Relaxed structures from a DFT study of Sn on Ga's site at the threading mixed (a+c) dislocation in GaN (P63mc)

They can include metastable forms and reference structures, such as a clean host or a free molecule. Learned potentials proposed many of the starting structures, and made any amorphous part.

The defect in the dipole's cell (Ga335N336Sn, charge -1), relaxed in r2SCAN:
672
Lattice="19.2073 -19.3712 2.4399 18.9034 19.3712 -3.2153 0 0 10.3674" pbc="T T T"
N 21.727 9.214 -1.762
N 17.016 11.965 -1.796
N 23.361 11.994 -1.776
N 20.209 11.975 -1.721
N 15.709 14.812 -1.702
N 18.832 14.757 -1.604
N 21.973 14.76 -1.605
Ga 28.045 7.452 -1.522
Ga 13.731 10.088 -1.477
Ga 26.46 10.164 -1.372
N 20.659 17.539 -1.395
N 17.492 17.571 -1.389
Ga 15.317 7.26 -1.343
Ga 26.614 4.725 -1.157
Ga 24.916 7.428 -1.21
Ga 16.925 10.097 -1.223
Ga 23.314 10.159 -1.169
Ga 15.403 12.932 -1.232
Ga 24.956 12.917 -1.172
Ga 18.559 7.34 -1.12
Ga 21.762 7.389 -1.082
Ga 20.136 10.127 -1.12
Ga 18.619 12.892 -1.076
Ga 21.803 12.907 -1.061
Ga 23.497 4.659 -0.96
Ga 28.573 2.102 -0.854
Ga 20.328 4.611 -0.92
Ga 17.272 15.688 -0.929
Ga 20.422 15.673 -0.895
Ga 22.272 1.873 -0.668
Ga 25.414 1.947 -0.748
Ga 19.107 18.454 -0.676
Ga 35.339 0.964 -0.612
Ga 32.203 1.252 -0.634
Ga 19.12 1.824 -0.64
Ga 27.243 -0.728 -0.443
N 32.569 4.779 -0.386
N 7.085 4.648 -0.265
Ga 12.843 0.54 -0.123
Ga 34.166 3.773 -0.122
N 10.359 4.579 -0.091
Ga 9.882 0.845 0.044
N 8.868 7.404 -0.043
Ga 3.576 0.924 0.072
Ga 6.737 0.918 0.056
N 10.539 10.211 0.14
N 29.553 4.803 0.242
Ga 16.774 -3.799 0.304
Ga 5.449 3.702 0.278
Ga 8.657 3.67 0.349
N 12.127 7.314 0.26
N 13.735 4.395 0.437
N 27.983 7.475 0.418
Ga 7.214 6.479 0.467
N 13.76 10.119 0.5
N 31.981 -4.663 0.577
Ga 11.929 3.577 0.579
N 15.344 7.256 0.629
N 26.414 10.187 0.572
N 12.201 -4.772 0.725
Ga 31.184 4.07 0.696
Ga 10.429 6.418 0.668
N 24.893 7.423 0.735
N 16.939 10.103 0.744
N 15.416 12.943 0.749
Ga 15.394 -6.59 0.825
N 26.588 4.698 0.785
N 18.573 7.323 0.842
N 20.131 10.131 0.837
N 23.289 10.169 0.781
N 24.91 12.95 0.777
N 10.648 -7.436 0.882
Ga 31.454 -6.398 0.941
N 17.122 4.495 0.933
Ga 29.609 6.604 0.867
N 21.761 7.377 0.872
Ga 12.089 9.198 0.923
N 18.607 12.912 0.886
N 21.773 12.93 0.893
N 20.35 4.581 1.039
N 23.507 4.633 0.99
N 17.226 15.726 1.036
N 33.515 -1.705 1.052
N 28.63 2.014 1.098
Ga 13.679 6.284 1.055
Ga 28.025 9.274 1.054
N 20.375 15.709 1.061
N 7.563 -7.385 1.24
Ga 13.842 -4.059 1.183
N 25.452 1.9 1.209
Ga 15.308 9.139 1.249
Ga 13.771 11.964 1.207
Ga 12.28 -6.584 1.332
N 9.235 -4.665 1.273
N 30.283 -0.535 1.345
N 35.363 1.017 1.348
N 32.234 1.314 1.305
N 15.991 1.643 1.346
N 19.144 1.781 1.318
N 22.3 1.842 1.289
Ga 26.505 6.536 1.296
Ga 24.888 9.25 1.342
N 19.068 18.495 1.279
Ga 33.318 -3.628 1.387
Ga 28.192 3.84 1.37
Ga 16.963 6.385 1.426
Ga 18.531 9.188 1.438
Ga 16.976 11.962 1.417
Ga 10.699 -9.24 1.494
N 6.184 -4.606 1.511
N 27.287 -0.797 1.499
Ga 23.372 6.485 1.51
Ga 21.73 9.224 1.469
Ga 20.186 11.971 1.506
Ga 23.359 11.991 1.459
Ga 15.593 14.775 1.532
N 11.199 -1.983 1.566
N 21.039 -0.959 1.623
N 24.182 -0.909 1.557
Ga 15.575 3.517 1.579
Ga 25.122 3.749 1.647
Ga 20.195 6.447 1.554
Ga 18.773 14.739 1.628
Ga 21.941 14.746 1.628
N 8.066 -1.846 1.696
N 14.747 -1.364 1.697
N 17.874 -1.053 1.705
Ga 18.797 3.651 1.737
Ga 21.985 3.702 1.747
Ga 9.174 -6.503 1.783
N 29.264 -3.473 1.806
N 4.914 -1.827 1.782
Ga 35.153 -0.872 1.78
N 12.822 0.573 1.806
N 34.142 3.854 1.813
Ga 17.458 17.536 1.835
Ga 20.626 17.517 1.833
Ga 10.836 -3.822 1.853
N 22.968 -3.706 1.887
N 26.129 -3.66 1.869
Ga 32.099 -0.639 1.856
Ga 27.113 1.066 1.917
N 19.836 -3.748 1.99
N 3.604 0.948 2.027
N 6.763 0.945 2.011
N 9.896 0.887 1.995
Ga 20.78 0.914 2.047
Ga 23.937 0.96 1.99
Ga 30.339 1.427 1.962
N 23.073 -14.722 2.134
N 24.8 -6.464 2.122
Ga 7.783 -3.705 2.146
Ga 17.648 0.834 2.09
Ga 33.841 1.995 2.123
N 19.902 -14.724 2.199
N 23.264 -9.229 2.247
N 21.607 -6.491 2.159
N 16.751 -3.882 2.239
Ga 28.961 -1.653 2.177
Ga 14.644 0.58 2.246
N 5.475 3.726 2.236
N 21.629 -11.983 2.27
N 24.83 -11.966 2.257
N 20.088 -9.252 2.348
N 26.488 -9.197 2.316
N 28.06 -6.411 2.272
Ga 4.663 -3.687 2.278
Ga 22.674 -1.835 2.327
Ga 25.825 -1.78 2.271
N 8.688 3.705 2.311
N 16.783 -14.663 2.385
N 18.474 -11.974 2.429
N 18.463 -6.542 2.355
Ga 19.525 -1.882 2.411
Ga 12.871 -1.396 2.406
Ga 9.708 -0.998 2.395
N 7.237 6.497 2.427
Ga 19.615 -18.452 2.549
Ga 16.373 -2.036 2.521
Ga 3.366 -0.918 2.515
Ga 6.532 -0.924 2.469
N 11.958 3.602 2.535
N 31.069 3.774 2.511
N 16.935 -9.261 2.611
Ga 24.606 -4.581 2.591
Ga 27.863 -4.472 2.601
N 10.465 6.437 2.635
Ga 21.479 -15.683 2.737
N 15.337 -11.94 2.747
Ga 21.453 -4.624 2.651
Ga 11.559 1.706 2.725
Ga 8.387 1.825 2.741
Ga 5.218 1.857 2.729
Ga 18.337 -15.682 2.845
Ga 23.229 -7.37 2.813
N 15.335 -6.562 2.763
Ga 18.366 -4.687 2.838
Ga 2.051 1.849 2.753
N 29.547 6.546 2.804
Ga 20.063 -12.922 2.943
Ga 23.225 -12.904 2.858
Ga 21.695 -10.154 2.929
Ga 24.876 -10.118 2.907
Ga 20.08 -7.414 2.931
Ga 26.441 -7.311 2.865
N 31.421 -6.405 2.902
Ga 32.675 4.683 2.858
N 12.121 9.201 2.896
N 13.789 -9.241 3.005
N 13.721 -3.777 3
Ga 7.103 4.625 2.957
N 13.736 6.297 3.033
N 27.975 9.247 2.994
Ga 18.55 -10.168 3.111
Ga 28.09 -10.099 3.053
Ga 10.36 4.54 3.122
Ga 16.938 -12.893 3.175
N 12.207 -11.895 3.189
Ga 16.963 -7.445 3.224
Ga 29.686 -7.269 3.2
N 26.449 6.495 3.239
Ga 8.854 7.396 3.174
N 15.328 9.157 3.217
N 13.751 12.045 3.17
N 12.216 -6.526 3.271
Ga 15.309 -4.725 3.321
N 33.293 -3.545 3.345
N 28.094 3.751 3.307
N 24.86 9.236 3.287
Ga 15.414 -10.149 3.441
N 10.642 -9.206 3.435
N 16.986 6.373 3.39
N 18.543 9.188 3.399
N 21.723 9.215 3.422
Ga 10.494 10.219 3.358
N 16.988 11.984 3.385
N 23.355 11.996 3.408
N 15.532 3.521 3.524
Ga 29.698 4.746 3.484
N 20.184 6.426 3.51
N 23.339 6.455 3.459
Ga 12.081 7.305 3.47
N 20.196 11.981 3.464
N 15.527 14.829 3.493
Ga 13.831 -12.81 3.587
Ga 31.758 -4.641 3.634
N 25.058 3.698 3.592
N 18.77 14.764 3.585
N 21.951 14.762 3.581
Ga 13.84 -7.448 3.665
N 9.113 -6.461 3.726
N 35.129 -0.825 3.737
N 18.76 3.621 3.695
N 21.936 3.661 3.7
Ga 13.763 4.421 3.669
Ga 28.045 7.45 3.661
Ga 13.698 10.146 3.713
N 10.738 -3.737 3.788
N 32.09 -0.608 3.796
Ga 15.307 7.281 3.841
Ga 26.459 10.164 3.812
N 20.646 17.538 3.789
N 17.465 17.569 3.792
Ga 12.269 -10.111 3.863
N 23.876 0.908 3.945
N 27.056 1.006 3.871
N 30.28 1.338 3.899
Ga 12.351 -4.728 3.971
N 17.6 0.791 4.039
N 20.726 0.865 4
Ga 26.616 4.72 4.026
Ga 24.917 7.426 3.973
Ga 16.915 10.11 3.963
Ga 23.311 10.159 4.015
Ga 15.376 12.936 3.978
Ga 24.953 12.917 4.013
Ga 10.714 -7.418 4.127
N 7.714 -3.655 4.092
N 28.926 -1.731 4.145
N 33.84 2.075 4.072
Ga 17.081 4.551 4.146
Ga 18.556 7.345 4.064
Ga 21.761 7.389 4.102
Ga 20.131 10.13 4.064
Ga 18.603 12.895 4.113
Ga 21.796 12.907 4.125
N 4.607 -3.647 4.229
N 25.776 -1.836 4.223
N 14.605 0.551 4.179
Ga 23.501 4.654 4.223
N 22.62 -1.888 4.28
Ga 33.487 -1.744 4.28
N 12.817 -1.323 4.341
Ga 28.584 2.085 4.334
Ga 20.329 4.612 4.264
Ga 17.19 15.694 4.255
Ga 20.391 15.673 4.289
N 19.471 -1.939 4.365
N 6.475 -0.877 4.424
N 9.649 -0.946 4.354
Ga 25.429 1.928 4.433
N 19.642 -18.419 4.505
Ga 7.588 -7.386 4.482
Ga 9.263 -4.691 4.517
N 24.573 -4.627 4.545
N 16.369 -2.116 4.471
N 3.317 -0.876 4.469
Ga 32.193 1.235 4.542
Ga 19.122 1.825 4.543
Ga 22.278 1.871 4.516
Ga 19.092 18.45 4.509
N 21.398 -4.67 4.601
N 27.834 -4.564 4.571
Ga 30.294 -0.533 4.602
Ga 35.338 0.963 4.571
Ga 15.973 1.719 4.569
N 21.499 -15.659 4.69
Ga 6.173 -4.622 4.749
Ga 27.301 -0.784 4.722
N 11.497 1.789 4.683
N 2.006 1.89 4.706
N 5.176 1.897 4.684
N 8.348 1.873 4.697
N 18.345 -15.649 4.795
N 23.235 -12.889 4.812
N 23.2 -7.391 4.769
N 26.434 -7.341 4.83
N 18.286 -4.747 4.781
Ga 11.147 -2.071 4.801
Ga 24.177 -0.881 4.79
N 32.571 4.783 4.795
N 20.056 -12.906 4.892
N 21.678 -10.155 4.88
N 24.879 -10.119 4.865
N 20.03 -7.436 4.879
Ga 8.034 -1.88 4.923
Ga 14.722 -1.282 4.935
Ga 17.86 -0.992 4.927
Ga 21.025 -0.922 4.851
N 7.085 4.65 4.919
N 28.116 -10.1 5.021
Ga 4.883 -1.849 5.011
N 16.91 -12.87 5.117
N 18.513 -10.169 5.056
Ga 22.965 -3.675 5.114
Ga 26.149 -3.628 5.08
Ga 12.843 0.541 5.06
Ga 34.163 3.769 5.06
N 10.359 4.581 5.093
N 8.869 7.41 5.142
N 16.892 -7.476 5.166
N 29.728 -7.272 5.173
Ga 19.831 -3.709 5.223
Ga 29.315 -3.469 5.228
Ga 9.882 0.846 5.227
Ga 6.738 0.918 5.24
Ga 18.094 -17.514 5.259
N 15.188 -4.817 5.257
Ga 3.577 0.924 5.256
N 10.541 10.231 5.331
Ga 19.953 -14.76 5.433
Ga 23.108 -14.747 5.364
N 15.358 -10.164 5.382
Ga 21.609 -6.462 5.391
Ga 24.785 -6.426 5.352
N 29.552 4.81 5.421
N 12.126 7.321 5.444
N 13.768 -12.842 5.526
Ga 21.66 -11.992 5.503
Ga 24.84 -11.97 5.483
Ga 23.271 -9.213 5.476
Ga 26.473 -9.179 5.536
Ga 28.017 -6.362 5.488
N 31.393 -4.401 5.471
Ga 16.776 -3.799 5.487
Ga 5.449 3.703 5.462
Ga 8.657 3.672 5.532
Ga 16.855 -14.718 5.625
Ga 20.115 -9.242 5.584
N 13.763 -7.483 5.605
Ga 18.486 -6.512 5.596
N 13.734 4.399 5.62
N 27.983 7.478 5.601
Ga 18.525 -11.993 5.668
Ga 7.216 6.482 5.651
N 13.75 10.148 5.677
N 12.206 -10.137 5.801
Ga 11.929 3.579 5.762
N 15.339 7.266 5.81
N 26.413 10.188 5.756
Ga 16.984 -9.271 5.852
N 12.201 -4.772 5.909
Ga 31.186 4.084 5.876
Ga 10.43 6.421 5.851
N 24.891 7.426 5.918
N 16.937 10.111 5.926
N 15.419 12.955 5.941
Ga 15.404 -11.977 5.988
Ga 15.395 -6.59 6.008
N 26.583 4.706 5.966
N 18.57 7.326 6.025
N 20.129 10.133 6.02
N 23.288 10.171 5.965
N 24.909 12.95 5.961
N 10.647 -7.437 6.066
Ga 31.306 -6.275 6.075
N 17.119 4.498 6.115
Ga 29.609 6.609 6.051
N 21.759 7.38 6.055
Ga 12.092 9.208 6.106
N 18.605 12.914 6.071
N 21.772 12.931 6.077
Ga 13.846 -9.273 6.249
N 33.473 -1.682 6.236
N 20.348 4.583 6.222
N 23.502 4.639 6.172
Ga 13.678 6.288 6.238
Ga 28.025 9.276 6.238
N 17.207 15.731 6.206
N 20.369 15.709 6.241
N 28.624 2.033 6.282
Ga 12.276 -11.936 6.432
N 7.561 -7.386 6.424
Ga 13.842 -4.06 6.366
N 25.439 1.915 6.387
Ga 15.301 9.153 6.427
Ga 13.743 12.02 6.37
Ga 12.279 -6.584 6.515
N 9.232 -4.665 6.457
Ga 33.109 -3.572 6.55
N 30.267 -0.494 6.528
N 35.356 1.016 6.531
N 32.23 1.336 6.483
N 15.99 1.644 6.529
N 19.142 1.783 6.501
N 22.296 1.845 6.471
Ga 28.189 3.856 6.55
Ga 26.503 6.542 6.479
Ga 24.887 9.253 6.525
N 19.063 18.495 6.462
Ga 16.96 6.39 6.607
Ga 18.528 9.191 6.622
Ga 16.972 11.969 6.609
Ga 23.358 11.993 6.642
Ga 10.698 -9.241 6.677
N 6.176 -4.606 6.696
N 11.198 -1.984 6.75
N 24.171 -0.904 6.741
N 27.246 -0.755 6.654
Ga 20.193 6.449 6.737
Ga 23.37 6.488 6.693
Ga 21.729 9.226 6.653
Ga 20.184 11.973 6.691
Ga 15.548 14.795 6.707
N 21.034 -0.957 6.806
Ga 15.576 3.518 6.763
Ga 25.116 3.76 6.827
Ga 18.759 14.744 6.805
Ga 21.937 14.748 6.809
N 8.063 -1.847 6.88
N 14.747 -1.364 6.881
N 17.872 -1.052 6.888
Ga 18.796 3.652 6.919
Ga 21.982 3.705 6.929
Ga 9.172 -6.504 6.967
Ga 10.834 -3.822 7.037
N 26.077 -3.654 7.03
N 4.908 -1.828 6.966
Ga 35.134 -0.87 6.971
N 12.821 0.572 6.99
N 34.142 3.859 6.995
Ga 17.45 17.534 7.017
Ga 20.622 17.516 7.015
N 22.953 -3.705 7.067
N 29.099 -3.38 7.053
Ga 32.075 -0.601 7.053
Ga 27.093 1.093 7.09
Ga 30.337 1.466 7.144
N 18.051 -17.463 7.214
N 19.831 -3.747 7.173
N 3.601 0.946 7.211
N 6.761 0.944 7.194
N 9.895 0.886 7.178
Ga 20.777 0.915 7.23
Ga 23.932 0.965 7.172
N 23.073 -14.722 7.318
N 21.605 -6.492 7.344
N 24.797 -6.463 7.311
Ga 7.778 -3.706 7.33
Ga 28.904 -1.56 7.345
Ga 17.647 0.835 7.273
Ga 33.84 2.002 7.304
N 19.901 -14.725 7.383
N 24.83 -11.965 7.441
N 23.264 -9.23 7.431
N 16.749 -3.881 7.423
Ga 25.814 -1.772 7.445
Ga 14.643 0.58 7.43
N 5.474 3.725 7.419
N 21.629 -11.983 7.453
N 20.088 -9.253 7.531
N 26.488 -9.195 7.498
N 18.462 -6.541 7.539
N 28.053 -6.398 7.453
Ga 4.651 -3.688 7.462
Ga 22.666 -1.834 7.508
N 8.687 3.703 7.495
N 16.782 -14.665 7.569
N 18.473 -11.975 7.613
Ga 19.521 -1.882 7.594
Ga 12.871 -1.397 7.589
Ga 9.707 -0.999 7.578
N 7.238 6.496 7.611
Ga 19.615 -18.452 7.733
Ga 16.372 -2.036 7.705
Ga 3.358 -0.92 7.699
Ga 6.528 -0.926 7.652
N 11.958 3.599 7.718
N 31.066 3.783 7.688
N 16.935 -9.26 7.794
Ga 21.443 -4.625 7.835
Ga 24.578 -4.58 7.776
Ga 27.762 -4.474 7.77
N 10.464 6.432 7.817
Ga 21.479 -15.683 7.92
N 15.338 -11.939 7.93
N 15.336 -6.561 7.947
Ga 11.559 1.704 7.908
Ga 2.048 1.847 7.936
Ga 8.385 1.824 7.924
Ga 5.216 1.856 7.913
Ga 18.337 -15.683 8.029
Ga 23.226 -12.903 8.041
Ga 23.227 -7.372 7.998
Ga 18.363 -4.687 8.022
Ga 32.675 4.683 8.043
N 29.547 6.55 7.988
Ga 20.062 -12.923 8.126
Ga 21.695 -10.155 8.113
Ga 24.877 -10.117 8.09
Ga 20.079 -7.415 8.115
Ga 26.445 -7.311 8.051
N 31.425 -6.282 8.054
Ga 7.103 4.624 8.14
N 12.127 9.184 8.079
Ga 28.094 -10.089 8.238
N 13.789 -9.241 8.188
N 13.721 -3.776 8.183
N 13.738 6.288 8.217
N 27.976 9.248 8.178
Ga 18.55 -10.169 8.295
Ga 10.359 4.536 8.305
N 13.831 11.93 8.337
Ga 16.938 -12.895 8.359
N 12.208 -11.893 8.373
Ga 16.963 -7.445 8.408
Ga 29.723 -7.224 8.378
N 26.449 6.5 8.422
Ga 8.856 7.395 8.356
N 15.355 9.118 8.397
N 12.216 -6.526 8.455
Ga 15.308 -4.724 8.505
N 33.221 -3.532 8.511
N 28.092 3.766 8.487
N 24.862 9.237 8.471
Ga 10.505 10.219 8.531
Ga 15.414 -10.148 8.625
N 10.642 -9.205 8.618
N 16.995 6.36 8.573
N 23.339 6.458 8.643
N 18.552 9.18 8.582
N 15.533 3.517 8.709
Ga 29.699 4.751 8.67
N 20.187 6.423 8.693
Ga 12.08 7.294 8.651
Ga 13.833 -12.807 8.771
Ga 13.84 -7.448 8.849
N 25.053 3.71 8.774
N 9.112 -6.461 8.91
N 35.12 -0.822 8.923
N 18.762 3.617 8.878
N 21.935 3.663 8.883
Ga 13.763 4.415 8.852
Ga 12.27 -10.109 9.046
N 10.738 -3.737 8.971
N 32.079 -0.585 8.991
Ga 31.621 -4.493 9.082
N 23.869 0.916 9.128
N 27.031 1.044 9.05
N 30.29 1.391 9.089
Ga 12.351 -4.727 9.155
N 17.599 0.791 9.223
N 20.723 0.865 9.183
Ga 10.714 -7.417 9.311
N 7.713 -3.655 9.275
N 28.842 -1.547 9.286
N 33.847 2.083 9.256
Ga 17.084 4.544 9.331
N 4.605 -3.647 9.412
N 25.756 -1.823 9.405
N 14.604 0.55 9.363
N 19.466 -1.939 9.548
N 22.607 -1.887 9.463
Ga 33.469 -1.745 9.458
N 12.816 -1.324 9.524
N 9.649 -0.946 9.537
N 6.474 -0.878 9.607
N 19.637 -18.423 9.689
Ga 7.587 -7.386 9.666
Ga 9.263 -4.691 9.701
N 24.543 -4.624 9.733
N 27.696 -4.584 9.744
N 16.367 -2.116 9.654
N 3.315 -0.877 9.653
N 21.387 -4.671 9.785
Ga 30.277 -0.466 9.787
Ga 15.971 1.718 9.753
N 21.498 -15.661 9.874
Ga 6.171 -4.621 9.931
N 11.496 1.788 9.866
N 2.005 1.889 9.89
N 5.175 1.897 9.867
N 8.348 1.872 9.881
N 18.344 -15.65 9.979
N 23.234 -12.89 9.996
N 24.879 -10.122 10.048
N 23.2 -7.393 9.953
N 26.436 -7.351 10.016
N 18.281 -4.747 9.965
Ga 11.146 -2.072 9.984
Ga 21.018 -0.921 10.035
Ga 24.159 -0.875 9.97
N 20.056 -12.907 10.076
N 21.678 -10.155 10.064
N 20.029 -7.437 10.062
Sn 29.468 -3.481 10.097
Ga 8.033 -1.88 10.107
Ga 14.72 -1.283 10.119
Ga 17.857 -0.992 10.111
N 18.513 -10.169 10.239
N 28.121 -10.099 10.205
Ga 4.881 -1.85 10.194
N 16.91 -12.869 10.3
Ga 22.946 -3.673 10.301
Ga 26.102 -3.615 10.283
Ga 18.091 -17.515 10.443
N 16.892 -7.477 10.35
N 29.767 -7.255 10.359
N 15.186 -4.817 10.441
Ga 19.825 -3.709 10.408
Ga 23.107 -14.749 10.547
Ga 24.785 -6.425 10.531
Ga 19.952 -14.76 10.617
N 15.358 -10.164 10.566
Ga 21.608 -6.463 10.574
N 13.768 -12.841 10.71
Ga 21.659 -11.992 10.686
Ga 24.839 -11.972 10.666
Ga 23.272 -9.214 10.66
Ga 26.473 -9.184 10.721
Ga 28.017 -6.372 10.675
Ga 16.855 -14.717 10.809
Ga 20.115 -9.243 10.768
N 13.764 -7.483 10.789
Ga 18.485 -6.513 10.779
Ga 18.525 -11.993 10.852
N 12.207 -10.136 10.985
Ga 16.984 -9.271 11.036
Ga 15.404 -11.976 11.172
Ga 13.847 -9.273 11.432
Ga 12.277 -11.934 11.616
N 18.052 -17.462 12.397
